Relaxed surfaces of FeTcV2 (Fm-3m)

Miller indices refer to the conventional cell with roughly a = 5.9 Å. A slab's termination, or an adsorbate's site, needn't be the most stable one. Unless it was free, the lattice is the bulk crystal's, which may come from another functional.

A (110) slab (5 Fe, 5 Tc and 10 V atoms, net moment 2.4 μB), relaxed in r2SCAN:
20
Lattice="4.1973 0 0 0 5.9359 0 0 0 22.9547" pbc="T T F"
V 2.099 1.476 7.278
Tc 0 2.968 7.344
V 2.099 4.46 7.278
Fe 0 0 7.355
V 0 1.499 9.349
V 0 4.437 9.349
Tc 2.099 0 9.381
Fe 2.099 2.968 9.368
Fe 0 0 11.477
V 2.099 1.488 11.477
Tc 0 2.968 11.477
V 2.099 4.447 11.477
Tc 2.099 0 13.574
V 0 1.499 13.605
Fe 2.099 2.968 13.587
V 0 4.437 13.605
Fe 0 0 15.6
Tc 0 2.968 15.611
V 2.099 1.476 15.676
V 2.099 4.46 15.676

A (111) slab (3 Fe, 3 Tc and 6 V atoms, net moment 1.1 μB), relaxed in r2SCAN with the first 4 atoms held:
12
Lattice="4.1973 0 0 -2.0987 3.635 0 0 0 23.9846" pbc="T T F"
Tc 2.099 1.212 10.707
V 0 0 11.564
Fe 0 2.423 12.421
V 2.099 1.212 13.277
Tc 0 2.423 7.475
V 2.099 1.212 8.178
Fe 0 0 8.906
V 0 2.423 9.799
Tc 0 0 14.133
V 0 2.423 15.041
Fe 2.099 1.212 15.751
V 0 0 16.617

A (331) slab (16 Fe, 16 Tc and 32 V atoms, net moment 8.2 μB), relaxed in r2SCAN:
64
Lattice="8.3947 0 0 2.0987 9.1479 0 0 0 25.4544" pbc="T T F"
Fe 2.096 9.069 7.459
V 4.232 7.65 7.685
V 8.36 7.649 7.687
Tc 2.104 6.253 8.048
Tc 6.293 6.172 8.079
V 4.19 4.747 8.314
V 8.401 4.75 8.328
Fe 6.299 3.328 8.726
Fe 2.096 3.357 8.728
V 4.197 1.871 8.959
V 8.394 1.907 8.968
Tc 2.107 0.461 9.299
Tc 6.288 0.46 9.301
V 2.1 8.166 9.643
V 6.294 8.187 9.607
Fe 4.197 6.734 9.992
Fe 8.395 6.741 9.99
V 2.102 5.302 10.325
V 6.292 5.299 10.322
Tc 4.198 3.842 10.689
Tc 8.395 3.863 10.704
V 2.098 2.403 11.005
V 6.297 2.405 11.006
Fe 4.195 0.971 11.328
Fe 8.398 0.974 11.347
V 4.198 8.666 11.693
V 8.393 8.664 11.69
Tc 6.293 7.231 12.044
Tc 2.101 7.226 12.057
V 4.199 5.788 12.391
V 8.392 5.785 12.384
Fe 2.105 4.331 12.724
Fe 6.289 4.335 12.73
V 4.196 2.878 13.063
V 8.397 2.882 13.07
Tc 2.101 1.435 13.41
Tc 6.294 1.441 13.397
V 0.001 0.002 13.764
V 4.196 0 13.762
Fe 4.2 7.696 14.127
Fe 8.391 7.692 14.108
V 2.098 6.262 14.448
V 6.297 6.264 14.449
Tc 4.197 4.824 14.766
Tc 8.395 4.803 14.75
V 2.103 3.368 15.132
V 6.292 3.364 15.129
Fe 4.198 1.933 15.463
Fe 8.394 1.926 15.464
V 2.1 0.48 15.848
V 6.294 0.5 15.811
Tc 2.107 8.206 16.153
Tc 6.288 8.205 16.155
V 4.198 6.795 16.496
V 8.396 6.759 16.486
Fe 2.095 5.338 16.729
Fe 6.298 5.31 16.727
V 4.205 3.919 17.14
V 8.388 3.916 17.127
Tc 6.291 2.414 17.406
Tc 2.101 2.494 17.375
V 4.162 1.017 17.769
V 8.43 1.017 17.768
Fe 8.397 8.746 17.996

A (211) slab (9 Fe, 9 Tc and 18 V atoms, net moment 4.1 μB), relaxed in r2SCAN:
36
Lattice="4.1973 0 0 0 10.2814 0 0 0 24.2534" pbc="T T F"
V 2.099 7.756 7.333
Fe 2.099 0.091 7.446
V 2.099 2.664 7.355
Tc 2.099 5.178 7.428
Tc 0 1.76 8.473
V 0 4.322 8.463
Fe 0 6.892 8.458
V 0 9.463 8.47
V 2.099 0.865 9.688
Fe 2.099 3.414 9.702
V 2.099 5.971 9.657
Tc 2.099 8.554 9.696
V 0 2.568 10.904
Tc 0 5.141 10.91
V 0 7.701 10.904
Fe 0 10.269 10.897
Tc 2.099 1.714 12.127
V 2.099 4.281 12.13
Fe 2.099 6.854 12.127
V 2.099 9.428 12.123
V 0 0.859 13.349
V 0 6.008 13.349
Tc 0 8.568 13.344
Fe 0 3.439 13.356
Fe 2.099 0.013 14.551
V 2.099 2.562 14.565
Tc 2.099 5.155 14.557
V 2.099 7.737 14.596
Tc 0 1.667 15.781
V 0 4.245 15.784
Fe 0 6.816 15.796
V 0 9.387 15.79
Fe 2.099 3.336 16.808
Tc 2.099 8.53 16.826
V 2.099 0.763 16.898
V 2.099 5.952 16.92

A (311) slab (12 Fe, 12 Tc and 24 V atoms, net moment 4.6 μB), relaxed in r2SCAN:
48
Lattice="4.1973 0 0 0 13.921 0 0 0 25.2985" pbc="T T F"
Tc 0 1.399 7.467
V 2.099 5.657 7.78
V 0 12.785 7.81
Fe 2.099 3.216 8.232
Fe 0 10.227 8.319
V 2.099 0.692 8.588
V 0 7.627 8.628
Tc 0 5.05 9.035
Tc 2.099 12.073 9.026
V 0 2.528 9.487
V 2.099 9.495 9.481
Fe 2.099 6.966 9.897
Fe 0 13.907 9.971
V 2.099 4.414 10.402
V 0 11.382 10.393
Tc 2.099 1.885 10.876
Tc 0 8.837 10.862
V 0 6.322 11.29
V 2.099 13.277 11.3
Fe 2.099 10.753 11.731
Fe 0 3.792 11.762
V 0 1.263 12.201
V 2.099 8.221 12.192
Tc 2.099 5.702 12.631
Tc 0 12.648 12.667
V 2.099 3.166 13.098
V 0 10.129 13.106
Fe 2.099 0.637 13.537
Fe 0 7.597 13.568
V 0 5.074 13.998
V 2.099 12.028 14.009
Tc 0 2.544 14.423
Tc 2.099 9.513 14.437
V 0 0.015 14.897
V 2.099 6.968 14.905
Fe 2.099 4.443 15.327
Fe 0 11.384 15.401
V 2.099 1.902 15.812
V 0 8.856 15.818
Tc 0 6.278 16.273
Tc 2.099 13.301 16.264
V 0 3.737 16.71
V 2.099 10.723 16.67
Fe 2.099 8.123 16.979
Fe 0 1.213 17.067
V 2.099 5.565 17.488
V 0 12.693 17.518
Tc 2.099 3.031 17.831
